Relaxed structures from a DFT study of a Ti vacancy in a stack of amorphous HfO2 between Ti3AlC(001) electrodes

They can include metastable forms and reference structures, such as a clean host or a free molecule. Learned potentials proposed many of the starting structures, and made any amorphous part.

A periodic cell (Al24C16Hf63O126Ti55, net moment 1.3 μB), relaxed in r2SCAN:
284
Lattice="11.7866 0 0 0 11.7866 0 0.6227 -0.4848 26.7096" pbc="T T T"
Al 10.191 2.464 0.025
Ti 1.814 8.136 0.011
Al 7.429 11.097 0.026
Al 4.375 2.136 0.097
Al 1.642 10.875 0.086
Al 7.409 5.152 0.243
Al 4.55 8.011 0.174
Ti 0.063 6.686 1.821
Ti 8.958 9.603 1.777
Ti 8.922 0.809 1.925
Ti 0.072 3.727 1.918
Ti 2.993 3.684 1.897
Ti 5.932 0.74 1.983
C 1.542 2.206 1.994
C 4.492 5.146 2.042
C 10.38 5.204 1.957
Ti 2.973 6.562 2.022
Ti 8.973 6.713 1.959
C 7.474 8.131 1.975
Ti 0.104 9.614 2.005
Ti 6.004 9.602 2.01
C 4.48 11.026 2.034
C 10.385 11.08 2.004
Ti 2.989 0.693 2.119
C 7.415 2.233 2.074
Ti 8.899 3.727 2.115
C 1.554 8.101 2.087
Ti 0.068 0.749 2.204
Ti 5.932 3.66 2.186
Ti 5.985 6.644 2.205
Ti 3.08 9.506 2.211
Ti 7.451 2.083 4.137
Al 4.482 2.189 4.136
Al 10.368 2.253 4.096
Ti 1.529 2.361 4.073
Al 1.534 5.144 4.114
Ti 4.352 5.111 4.125
Al 7.5 5.172 4.081
Ti 10.539 5.232 4.065
Ti 1.468 7.944 4.137
Al 4.514 8.1 4.118
Al 10.405 8.137 4.066
Ti 7.538 8.295 4.059
Al 1.515 11.026 4.108
Ti 10.228 11.037 4.095
Al 7.437 11.09 4.118
Ti 4.637 11.076 4.152
Ti 2.927 0.689 6.024
Ti 5.98 6.64 5.967
Ti 8.916 6.654 6.046
Ti 11.763 0.839 6.101
C 1.549 2.23 6.128
Ti 6.048 3.74 6.06
C 10.402 5.196 6.135
C 7.419 8.136 6.126
Ti 3.082 9.544 6.055
Ti 11.851 9.596 6.118
C 7.434 2.233 6.226
Ti 9.005 3.62 6.174
C 4.521 5.137 6.236
Ti 3.016 6.585 6.214
C 1.565 8.121 6.214
C 10.365 11.09 6.173
Ti 3.1 3.615 6.261
Ti 11.894 3.734 6.323
Ti 8.868 9.633 6.308
Ti 5.988 9.653 6.29
C 4.458 11.102 6.311
Ti 8.842 0.721 6.423
Ti 5.871 0.849 6.41
Ti 11.906 6.629 6.391
Al 7.462 5.223 7.945
Al 4.596 7.947 8.004
Al 10.325 8.099 8.041
Al 1.471 11.108 7.952
Al 1.753 5.07 8.108
Ti 1.657 2.082 8.154
Al 10.418 2.242 8.224
Ti 10.181 5.248 8.201
Ti 7.456 7.924 8.201
Ti 1.78 8.491 8.226
Al 7.324 11.121 8.245
Al 7.339 2.488 8.289
Ti 4.856 5.018 8.308
Ti 10.404 10.903 8.283
Ti 4.146 11.107 8.45
O 1.646 5.296 9.93
Hf 11.94 6.892 9.938
O 6.687 11.184 9.947
O 10.575 2.59 10.048
O 4.005 0.787 10.053
O 1.325 2.249 10.072
O 10.672 5.293 10.093
O 4.177 9.926 10.136
O 7.275 2.42 10.167
Hf 3.388 6.569 10.213
O 7.416 8.066 10.242
O 10.206 10.753 10.246
O 4.732 4.953 10.564
O 1.87 8.055 10.605
Hf 6.56 6.135 10.775
Hf 9.339 8.931 10.768
Hf 11.242 0.665 10.857
Hf 0.278 3.924 10.861
Hf 5.886 1.007 10.956
Hf 5.95 9.506 11.045
O 1.313 11.544 10.968
O 5.006 7.507 11.18
Hf 2.499 9.953 11.229
Hf 2.688 1.525 11.428
O 8.272 5.194 11.383
O 10.923 7.883 11.414
Hf 8.646 3.098 11.623
O 9.498 1.288 11.77
O 4.523 2.42 12.026
O 0.387 5.823 12.007
O 8.082 10.059 12.001
O 2.135 3.587 12.139
O 5.388 11.146 12.161
O 10.53 3.918 12.35
Hf 10.045 6.006 12.425
O 8.713 7.6 12.502
O 7.119 1.089 12.599
O 0.778 1.597 12.567
O 3.08 6.297 12.571
Hf 4.087 4.294 12.652
O 10.957 11.396 12.695
O 2.951 -0.108 12.758
O 3.647 9.159 12.787
O 6.166 8.69 12.925
O 1.093 9.51 12.853
Hf 8.932 -0.169 13.003
O 5.738 5.622 12.975
Hf 1.101 7.482 12.98
O 7.562 3.471 13.253
Hf 4.621 7.489 13.461
Hf 0.991 11.457 13.54
Hf 7.878 8.701 13.919
Hf 1.05 3.068 14.044
O 11.166 7.031 13.989
Hf 4.581 10.792 13.976
O 9.531 9.932 14.234
O 9.126 5.514 14.336
Hf 6.765 1.864 14.462
O 2.974 3.982 14.487
O 6.826 10.603 14.547
O 8.691 1.03 14.589
Hf 7.033 4.998 14.583
O 4.836 0.953 14.733
O 5.428 3.495 14.693
O 11.24 2.283 14.778
O 2.029 7.562 14.773
O 6.88 7.179 14.922
O 2.055 1.544 15.002
O 4.654 8.931 15.163
O 2.733 10.71 15.225
O 0.708 4.913 15.261
O 4.32 6.475 15.325
O 11.992 11.097 15.364
Hf 10.658 5.881 15.649
O 7.946 3.217 15.742
Hf 3.819 2.515 15.765
Hf 2.552 5.661 15.883
Hf 10.571 9.789 15.927
Hf 9.804 1.968 16.008
Hf 2.818 8.869 16.114
O 8.581 8.961 16.327
Hf 7.545 10.821 16.413
O 9.548 -0.284 16.526
O 6.786 0.909 16.452
O 10.239 3.987 16.588
O 6.613 5.241 16.639
O 11.116 7.831 16.625
Hf 5.781 7.495 16.671
Hf 1.671 0.06 16.814
O 3.477 4.303 16.991
O 9.18 6.261 17.029
O 6.154 9.646 17.236
O 2.003 7.074 17.35
O 1.378 9.804 17.3
O 11.516 1.038 17.362
O 2.251 2.045 17.423
Hf 8.401 4.418 17.397
O 4.926 2.367 17.588
O 3.659 -0.192 17.68
O 3.953 8.683 17.849
O 8.956 1.92 17.991
O 4.733 6.366 17.962
Hf 9.101 7.989 18.116
O 10.434 9.758 18.122
Hf 6.893 1.489 18.348
O 7.122 7.391 18.276
Hf 5.026 4.4 18.399
Hf 0.465 8.34 18.394
O 7.862 11.419 18.486
Hf 9.9 0.022 18.58
Hf 0.56 2.424 18.702
O 6.993 3.523 18.697
Hf 4.933 10.323 18.716
O 1.641 0.296 19.138
Hf 3.521 1.46 19.05
O 11.803 4.291 19.079
O 8.944 4.957 19.298
Hf 3.322 7.11 19.272
O 10.71 7.241 19.374
O 5.439 0.496 19.493
O 10.864 1.559 19.813
O 3.528 5.181 19.79
O 1.467 7.429 19.892
O 2.041 2.74 19.993
O 8.499 8.564 19.989
O 4.798 2.981 20.096
O 6.086 5.348 20.118
O 12.249 9.689 20.059
Hf 10.67 5.328 20.229
O 6.2 9.581 20.185
Hf 6.739 7.384 20.293
O 3.57 9.975 20.275
O 9.369 -0.369 20.639
O 7.656 1.922 20.747
Hf 7.653 4.086 20.669
O 4.689 7.615 20.69
Hf 1.845 10.98 20.933
O 3.451 0.881 21.119
Hf 9.628 1.534 21.334
O 9.673 3.685 21.429
O 8.073 6.123 21.421
Hf 8.027 10.014 21.356
Hf 4.531 4.795 21.547
Hf 11.62 8.34 21.489
Hf 5.367 1.523 21.578
O 0.833 0.746 21.809
O 11.311 6.223 21.904
Hf 4.822 9.459 21.926
Hf 1.918 2.447 21.973
O 6.172 11.311 22.074
O 6.273 3.497 22.212
O 6.869 8.402 22.263
O 9.821 8.877 22.266
O 3.733 3.148 22.498
O 0.587 3.842 22.599
O 3.061 5.656 22.624
O 1.366 7.713 22.561
O 0.642 10.108 22.602
O 5.674 6.043 22.84
O 3.197 10.559 22.762
O 10.516 1.671 23.092
Hf 7.525 6.621 23.296
O 8.358 10.701 23.28
Hf 1.127 5.825 23.402
O 4.025 8.266 23.365
Hf 10.419 3.823 23.555
O 5.127 1.347 23.655
O 8.421 4.644 23.66
Hf 12.085 0.226 23.774
O 2.174 1.53 23.885
Hf 2.061 9.02 23.925
Hf 6.885 -0.078 24.181
Hf 6.853 3.527 24.283
Hf 4.157 6.442 24.295
Hf 9.687 9.279 24.285
Hf 3.653 -0.025 24.586
O 7.716 1.763 24.601
O 11.3 5.324 24.58
O 5.302 10.546 24.601
Hf 3.563 2.988 24.711
O 4.997 4.447 24.654
O 8.447 7.698 24.684
O 11.4 8.285 24.746
O 10.687 10.949 24.686
O 2.197 7.093 24.808
O 2.25 4.537 24.855
O 1.734 10.894 24.908
O 10.353 3.102 25.36
O 11.966 1.042 25.68
Ti 10.93 4.705 26.541
Al 11.237 7.8 26.524
Ti 7.909 7.506 26.595
Ti 5.148 10.319 26.637
Ti 1.842 1.532 26.663
Ti 7.928 1.821 26.703
Al 2.115 4.624 26.7
Ti 5.394 4.716 26.684
Ti 11.134 11.003 26.657

A periodic cell (Al24C16Hf63O126Ti55, net moment 0.6 μB), relaxed in r2SCAN:
284
Lattice="11.7866 0 0 0 11.7866 0 0.6227 -0.4848 26.7096" pbc="T T T"
Al 10.184 2.444 0.03
Ti 1.803 8.108 0.009
Al 7.43 11.068 0.025
Al 4.377 2.107 0.076
Al 1.625 10.855 0.079
Al 7.403 5.131 0.228
Al 4.541 7.976 0.173
Ti 0.065 6.644 1.822
Ti 8.939 9.588 1.789
Ti 8.935 0.798 1.937
Ti 0.049 3.69 1.939
Ti 2.978 3.663 1.875
Ti 8.98 6.699 1.935
Ti 5.944 0.698 1.957
C 1.533 2.182 1.988
C 4.48 5.115 2.043
C 10.369 5.176 1.965
Ti 2.977 6.542 2.044
C 7.465 8.096 1.971
Ti 0.089 9.577 1.985
Ti 5.991 9.559 2.013
C 4.474 10.996 1.983
C 10.383 11.053 2
Ti 2.988 0.668 2.059
C 7.411 2.206 2.061
Ti 5.91 3.62 2.121
Ti 8.874 3.717 2.112
C 1.546 8.072 2.08
Ti 0.074 0.713 2.205
Ti 5.991 6.591 2.197
Ti 3.066 9.485 2.2
Ti 7.399 2.096 4.121
Al 4.477 2.16 4.11
Al 10.355 2.233 4.111
Ti 1.584 2.312 4.066
Ti 4.376 5.019 4.127
Al 1.521 5.112 4.109
Al 7.467 5.116 4.108
Ti 10.498 5.229 4.078
Ti 1.438 7.93 4.123
Al 4.514 8.049 4.105
Al 10.393 8.107 4.067
Ti 7.545 8.228 4.057
Al 1.529 11.012 4.104
Ti 10.257 10.992 4.09
Ti 4.612 11.064 4.087
Al 7.445 11.053 4.089
Ti 5.992 6.579 5.994
Ti 3.054 9.52 6.022
Ti 3.003 0.716 6.099
Ti 11.803 0.778 6.062
C 1.529 2.205 6.108
Ti 8.922 6.639 6.088
C 7.425 8.091 6.128
Ti 11.841 9.56 6.119
C 7.438 2.17 6.218
Ti 5.983 3.61 6.248
Ti 8.925 3.633 6.206
C 4.519 5.103 6.228
C 10.382 5.164 6.167
Ti 3.013 6.548 6.177
C 1.56 8.085 6.192
Ti 5.995 9.593 6.226
C 4.47 11.017 6.191
C 10.37 11.066 6.183
Ti 5.939 0.726 6.317
Ti 3.093 3.577 6.344
Ti 11.858 3.692 6.313
Ti 8.859 9.618 6.287
Ti 8.882 0.738 6.364
Ti 11.88 6.619 6.369
Al 1.518 11.089 7.937
Al 7.472 5.163 8.021
Al 4.591 7.937 7.979
Al 10.312 8.115 8.046
Al 1.673 5.128 8.072
Al 4.38 2.003 8.185
Ti 1.501 2.086 8.16
Ti 10.21 5.22 8.246
Ti 7.44 7.933 8.211
Ti 1.821 8.473 8.194
Al 7.333 11.087 8.224
Al 10.362 2.255 8.269
Ti 4.839 5.065 8.335
Ti 4.301 10.954 8.308
Ti 10.416 10.978 8.29
O 4.106 1.169 9.9
O 1.68 5.351 9.886
O 6.681 11.259 9.921
Hf 11.966 6.979 9.951
O 1.253 2.293 10.078
O 10.51 2.75 10.14
O 4.179 10.076 10.137
O 10.684 5.373 10.195
O 7.439 8.092 10.244
Hf 3.421 6.607 10.253
O 10.245 10.828 10.258
O 7.112 2.549 10.444
O 4.756 4.999 10.572
O 1.908 8.118 10.586
Hf 6.592 6.153 10.812
Hf 9.349 9.01 10.763
O 1.365 -0.145 10.86
Hf 11.259 0.766 10.899
Hf 0.365 4.027 10.876
Hf 5.927 1.061 11.029
Hf 5.964 9.557 11.024
O 5.034 7.56 11.161
Hf 2.493 10.03 11.224
Hf 2.679 1.614 11.436
O 10.937 7.99 11.404
Hf 8.585 3.145 11.496
O 8.363 5.248 11.456
O 9.502 1.383 11.833
O 0.5 6.026 11.929
O 8.091 10.124 11.993
O 4.516 2.405 12.119
O 2.198 3.632 12.066
O 5.364 11.148 12.163
Hf 10.134 6.116 12.422
O 8.771 7.666 12.509
O 0.831 1.632 12.57
O 3.134 6.323 12.593
O 2.962 -0.064 12.714
O 7.1 1.002 12.708
O 11.079 4.016 12.664
Hf 4.135 4.283 12.747
O 10.998 11.485 12.72
O 3.624 9.157 12.793
O 1.101 9.613 12.839
O 5.796 5.648 12.93
O 6.184 8.728 12.897
Hf 8.956 -0.115 13.027
Hf 1.179 7.6 12.994
O 7.614 3.457 13.248
Hf 4.659 7.512 13.46
Hf 1.034 -0.227 13.612
Hf 7.877 8.744 13.917
Hf 0.838 3.231 13.952
O 11.221 7.088 13.985
Hf 4.587 10.803 13.986
O 9.531 9.973 14.236
O 9.155 5.562 14.305
Hf 6.747 1.891 14.479
O 2.866 3.952 14.469
Hf 7.078 5.01 14.527
O 8.68 1.039 14.637
O 5.37 3.546 14.592
O 6.792 10.585 14.578
O 4.818 0.965 14.751
O 11.28 2.187 14.832
O 2.039 7.587 14.807
O 6.874 7.205 14.875
O 2.026 1.444 15.035
O 4.662 8.921 15.171
O 2.735 10.698 15.205
O 0.679 4.96 15.303
O 4.33 6.447 15.289
O 11.992 11.081 15.392
Hf 10.653 5.927 15.643
Hf 3.714 2.487 15.742
O 7.906 3.24 15.746
Hf 2.551 5.673 15.875
Hf 10.562 9.799 15.932
Hf 9.796 1.974 16.035
Hf 2.83 8.888 16.137
O 8.575 8.962 16.321
Hf 7.535 10.827 16.425
O 9.541 -0.286 16.545
O 6.77 0.913 16.461
O 10.21 4.005 16.551
O 6.635 5.295 16.578
O 11.115 7.847 16.63
Hf 5.796 7.463 16.651
Hf 1.657 0.079 16.802
O 3.453 4.297 16.968
O 9.185 6.282 17.035
O 6.158 9.64 17.25
O 1.387 9.808 17.316
O 11.499 1.034 17.392
O 2.232 2.055 17.434
Hf 8.378 4.45 17.377
O 2.008 7.074 17.358
O 4.888 2.363 17.58
O 3.645 -0.202 17.682
O 4.724 6.345 17.941
O 3.959 8.676 17.867
O 8.944 1.924 17.999
Hf 9.096 8.002 18.123
O 10.424 9.76 18.135
Hf 6.875 1.499 18.35
O 7.117 7.381 18.278
Hf 4.981 4.379 18.397
Hf 0.466 8.349 18.394
O 7.847 11.425 18.497
Hf 9.888 0.019 18.593
Hf 0.551 2.414 18.725
O 6.965 3.541 18.666
Hf 4.933 10.319 18.718
Hf 3.511 1.448 19.05
O 11.779 4.28 19.084
O 1.635 0.305 19.155
O 8.927 4.953 19.29
Hf 3.315 7.103 19.261
O 10.706 7.244 19.383
O 5.428 0.495 19.495
O 10.851 1.552 19.835
O 3.511 5.17 19.784
O 1.467 7.435 19.895
O 2.037 2.742 20.009
O 8.487 8.56 19.995
O 4.79 2.976 20.098
O 6.066 5.343 20.118
O 12.24 9.69 20.063
Hf 10.649 5.324 20.227
O 6.191 9.572 20.194
Hf 6.727 7.377 20.289
O 3.567 9.975 20.282
Hf 7.632 4.082 20.65
O 9.35 -0.373 20.652
O 7.633 1.923 20.723
O 4.678 7.605 20.689
Hf 1.843 10.973 20.934
O 3.445 0.875 21.126
Hf 9.603 1.532 21.34
O 9.651 3.679 21.431
O 8.06 6.112 21.418
Hf 8.013 10.008 21.36
Hf 4.518 4.784 21.545
Hf 11.613 8.327 21.481
Hf 5.361 1.514 21.574
O 0.832 0.735 21.822
O 11.303 6.207 21.904
Hf 4.814 9.447 21.931
Hf 1.913 2.435 21.981
O 6.178 11.31 22.068
O 6.267 3.488 22.212
O 6.856 8.389 22.267
O 9.817 8.862 22.263
O 3.727 3.138 22.506
O 0.577 3.826 22.609
O 3.045 5.641 22.621
O 1.351 7.699 22.562
O 0.638 10.094 22.606
O 5.659 6.027 22.842
O 3.191 10.548 22.765
O 10.504 1.656 23.092
Hf 7.51 6.607 23.291
O 8.346 10.679 23.289
Hf 1.111 5.812 23.402
O 4.011 8.246 23.361
Hf 10.409 3.807 23.557
O 5.119 1.327 23.651
O 8.413 4.634 23.664
Hf 12.077 0.205 23.776
O 2.166 1.518 23.904
Hf 2.062 9.006 23.915
Hf 6.87 -0.095 24.178
Hf 6.849 3.514 24.277
Hf 4.141 6.42 24.294
Hf 9.68 9.252 24.279
Hf 3.653 -0.034 24.593
O 7.708 1.748 24.592
O 11.292 5.304 24.586
O 5.291 10.511 24.57
Hf 3.552 2.978 24.715
O 4.992 4.425 24.655
O 8.429 7.682 24.683
O 10.681 10.921 24.683
O 2.185 7.082 24.805
O 11.375 8.249 24.755
O 2.247 4.533 24.858
O 1.734 10.873 24.912
O 10.344 3.08 25.362
O 11.95 1.015 25.683
Ti 10.928 4.68 26.543
Al 11.216 7.763 26.529
Ti 7.898 7.483 26.593
Ti 5.162 10.276 26.605
Ti 1.824 1.518 26.658
Ti 7.943 1.788 26.69
Al 2.103 4.602 26.705
Ti 5.381 4.71 26.68
Ti 11.113 10.982 26.656

A periodic cell (Al24C16Hf63O126Ti55, net moment 2.6 μB), relaxed in r2SCAN:
284
Lattice="11.7866 0 0 0 11.7866 0 0.6227 -0.4848 26.7096" pbc="T T T"
Al 10.177 2.443 0.036
Ti 1.791 8.12 0.013
Al 7.421 11.064 0.018
Al 4.373 2.126 0.083
Al 1.623 10.848 0.072
Al 4.528 7.968 0.179
Al 7.394 5.123 0.254
Ti 0.049 6.644 1.829
Ti 8.925 9.58 1.787
Ti 8.919 0.789 1.931
Ti 0.045 3.69 1.935
Ti 2.965 3.659 1.877
Ti 5.927 0.692 1.953
C 1.521 2.176 1.997
C 10.359 5.172 1.979
Ti 2.955 6.529 2.034
Ti 8.959 6.685 1.978
C 7.451 8.088 1.981
Ti 0.08 9.576 1.998
Ti 5.976 9.551 2
C 4.462 10.989 1.987
C 10.37 11.047 1.998
Ti 2.972 0.661 2.061
C 7.396 2.198 2.07
Ti 8.868 3.705 2.136
C 4.468 5.109 2.052
C 1.533 8.067 2.087
Ti 0.06 0.711 2.209
Ti 5.905 3.618 2.171
Ti 5.971 6.589 2.213
Ti 3.052 9.479 2.211
Ti 7.403 2.038 4.13
Al 4.456 2.143 4.108
Al 10.342 2.22 4.112
Ti 1.563 2.313 4.077
Ti 4.304 5.028 4.14
Al 1.509 5.102 4.125
Al 7.456 5.109 4.118
Ti 10.526 5.203 4.092
Ti 1.433 7.904 4.132
Al 4.492 8.043 4.11
Al 10.378 8.102 4.061
Ti 7.512 8.261 4.069
Al 1.513 11.009 4.114
Al 7.423 11.039 4.092
Ti 10.219 10.996 4.089
Ti 4.605 11.057 4.093
Ti 5.964 6.583 5.957
Ti 8.911 6.658 6.016
Ti 3.026 9.504 6.02
Ti 2.995 0.703 6.133
Ti 11.764 0.78 6.096
C 1.515 2.191 6.118
Ti 5.933 3.59 6.112
Ti 8.903 3.616 6.145
Ti 11.814 9.532 6.11
C 7.404 2.153 6.23
C 10.329 5.149 6.193
Ti 2.993 6.525 6.232
C 1.533 8.056 6.201
C 7.399 8.058 6.158
C 4.453 10.996 6.184
C 10.354 11.043 6.165
Ti 3.067 3.582 6.34
Ti 11.859 3.7 6.323
C 4.535 5.102 6.256
Ti 5.976 9.588 6.255
Ti 8.82 9.617 6.312
Ti 5.923 0.689 6.351
Ti 8.852 0.696 6.388
Ti 11.86 6.58 6.41
Al 4.545 7.957 7.976
Al 10.272 8.07 8.04
Al 1.481 11.047 7.957
Al 1.691 5.054 8.11
Ti 1.502 2.044 8.169
Al 4.405 2.032 8.191
Al 10.334 2.249 8.21
Ti 9.959 5.269 8.218
Ti 7.447 7.894 8.214
Ti 1.779 8.426 8.216
Al 7.325 11.069 8.244
Al 7.361 2.581 8.273
Ti 5.093 5.103 8.294
Ti 4.213 10.899 8.291
Ti 10.418 10.884 8.266
O 4.132 1.246 9.921
O 1.625 5.259 9.924
Hf 11.903 6.855 9.916
O 10.554 2.584 10.027
O 6.77 11.207 9.973
O 1.271 2.222 10.103
O 7.329 2.446 10.147
O 10.624 5.278 10.089
Hf 3.397 6.522 10.187
O 7.398 8.131 10.243
O 4.221 10.199 10.166
O 10.238 10.76 10.233
O 4.814 4.991 10.646
O 1.855 7.998 10.574
Hf 11.296 0.674 10.832
Hf 9.35 8.949 10.762
Hf 5.98 1.043 10.946
Hf 12.01 3.913 10.854
Hf 6.568 6.236 10.907
O 1.398 11.574 10.983
O 4.947 7.593 11.126
Hf 5.942 9.57 11.085
Hf 2.479 9.915 11.112
O 8.256 5.176 11.357
O 10.936 7.889 11.409
Hf 2.72 1.611 11.465
Hf 8.615 3.06 11.684
O 9.594 1.3 11.796
O 0.36 5.794 11.997
O 8.118 10.085 12.029
O 4.576 2.449 12.119
O 2.184 3.588 12.136
O 5.489 11.253 12.202
O 10.495 3.91 12.356
Hf 10.022 5.993 12.422
O 8.697 7.593 12.48
O 7.24 1.242 12.551
O 0.807 1.613 12.591
O 3.065 6.337 12.556
Hf 4.145 4.318 12.684
O 3.738 9.287 12.691
O 11.022 11.368 12.666
O 3.021 0.021 12.776
O 1.169 9.506 12.804
Hf 1.077 7.474 12.941
O 6.206 8.637 12.906
Hf 9.017 -0.16 13.014
O 5.734 5.722 13.028
O 7.535 3.565 13.293
Hf 4.56 7.566 13.449
Hf 1.064 11.449 13.512
Hf 7.905 8.723 13.928
O 11.167 7.039 13.978
Hf 4.579 10.881 13.971
Hf 1.073 3.093 14.057
O 9.582 9.934 14.238
O 9.127 5.543 14.345
Hf 6.795 1.933 14.466
O 2.985 4.034 14.494
O 6.863 10.607 14.538
O 8.715 1.06 14.581
Hf 7.029 5.07 14.636
O 5.434 3.56 14.718
O 2.066 7.614 14.72
O 4.877 1.012 14.753
O 11.25 2.346 14.788
O 2.081 1.596 15.034
O 6.938 7.23 14.996
O 4.638 9.006 15.123
O 2.716 10.756 15.185
O 0.722 4.957 15.268
O 4.332 6.552 15.334
O 11.998 11.16 15.328
Hf 10.665 5.908 15.654
Hf 3.839 2.57 15.782
O 7.962 3.242 15.757
Hf 2.566 5.706 15.877
Hf 10.61 9.832 15.944
Hf 9.822 1.994 16.016
Hf 2.812 8.912 16.097
O 8.611 9.013 16.342
O 6.816 0.947 16.449
Hf 7.562 10.855 16.407
O 9.567 -0.247 16.527
O 10.255 4.016 16.605
O 11.121 7.855 16.623
O 6.608 5.242 16.686
Hf 5.776 7.566 16.685
Hf 1.671 0.116 16.8
O 3.495 4.354 16.989
O 9.18 6.283 17.034
O 6.155 9.691 17.225
O 2.006 7.124 17.327
O 1.348 9.843 17.258
O 11.528 1.073 17.362
O 2.254 2.096 17.443
Hf 8.42 4.433 17.421
O 4.939 2.403 17.592
O 3.655 -0.158 17.664
O 3.955 8.723 17.825
O 8.97 1.953 18.001
O 4.745 6.412 17.968
Hf 9.108 8.015 18.114
O 10.448 9.789 18.133
O 7.126 7.434 18.272
Hf 6.904 1.514 18.35
Hf 5.053 4.443 18.393
Hf 0.472 8.368 18.394
O 7.874 11.445 18.486
Hf 9.91 0.045 18.587
Hf 0.564 2.455 18.717
O 7.007 3.538 18.718
Hf 4.934 10.36 18.715
O 1.648 0.323 19.137
Hf 3.522 1.496 19.055
O 11.803 4.318 19.095
O 8.94 4.995 19.316
Hf 3.333 7.144 19.273
O 10.722 7.267 19.371
O 5.441 0.521 19.485
O 10.87 1.575 19.819
O 3.532 5.214 19.781
O 1.475 7.453 19.885
O 2.039 2.764 20.015
O 8.509 8.575 19.994
O 4.793 3.005 20.099
O 6.088 5.369 20.122
O 0.477 9.712 20.056
Hf 10.669 5.356 20.241
O 6.206 9.602 20.178
Hf 6.745 7.402 20.293
O 3.577 9.991 20.264
O 9.373 -0.354 20.64
Hf 7.653 4.103 20.688
O 4.695 7.64 20.689
O 7.656 1.934 20.759
Hf 1.857 11.003 20.93
O 3.453 0.894 21.116
Hf 9.628 1.548 21.338
O 9.672 3.698 21.434
O 8.069 6.136 21.435
Hf 8.034 10.027 21.356
Hf 4.514 4.802 21.542
Hf 11.627 8.365 21.492
Hf 5.366 1.54 21.581
O 0.832 0.756 21.815
O 11.308 6.247 21.913
Hf 4.832 9.474 21.927
Hf 1.905 2.462 21.99
O 6.174 11.327 22.07
O 6.262 3.51 22.213
O 6.867 8.412 22.261
O 9.827 8.895 22.266
O 3.726 3.153 22.504
O 0.569 3.85 22.61
O 3.039 5.654 22.624
O 1.363 7.722 22.568
O 0.655 10.114 22.599
O 5.651 6.049 22.836
O 3.207 10.571 22.753
O 10.508 1.669 23.098
Hf 7.5 6.615 23.304
O 8.354 10.705 23.28
Hf 1.107 5.836 23.414
O 4.026 8.267 23.357
Hf 10.402 3.817 23.571
O 5.136 1.362 23.659
O 8.397 4.633 23.663
Hf 12.079 0.217 23.774
O 2.165 1.534 23.897
Hf 2.093 9.028 23.913
Hf 6.88 -0.083 24.181
Hf 6.833 3.505 24.285
Hf 4.145 6.435 24.297
Hf 9.666 9.262 24.291
Hf 3.653 -0.018 24.598
O 7.717 1.753 24.611
O 11.284 5.31 24.594
O 5.295 10.534 24.576
Hf 3.551 2.991 24.719
O 4.985 4.446 24.656
O 8.418 7.686 24.693
O 10.695 10.918 24.679
O 2.189 7.1 24.807
O 11.344 8.235 24.758
O 2.237 4.542 24.861
O 1.737 10.895 24.902
O 10.329 3.085 25.373
O 11.945 1.024 25.681
Al 11.199 7.758 26.532
Ti 10.91 4.68 26.559
Ti 7.884 7.466 26.603
Ti 5.13 10.257 26.603
Ti 1.818 1.515 26.663
Ti 7.933 1.803 26.704
Al 2.088 4.604 26.706
Ti 5.382 4.688 26.688
Ti 11.112 10.982 26.656
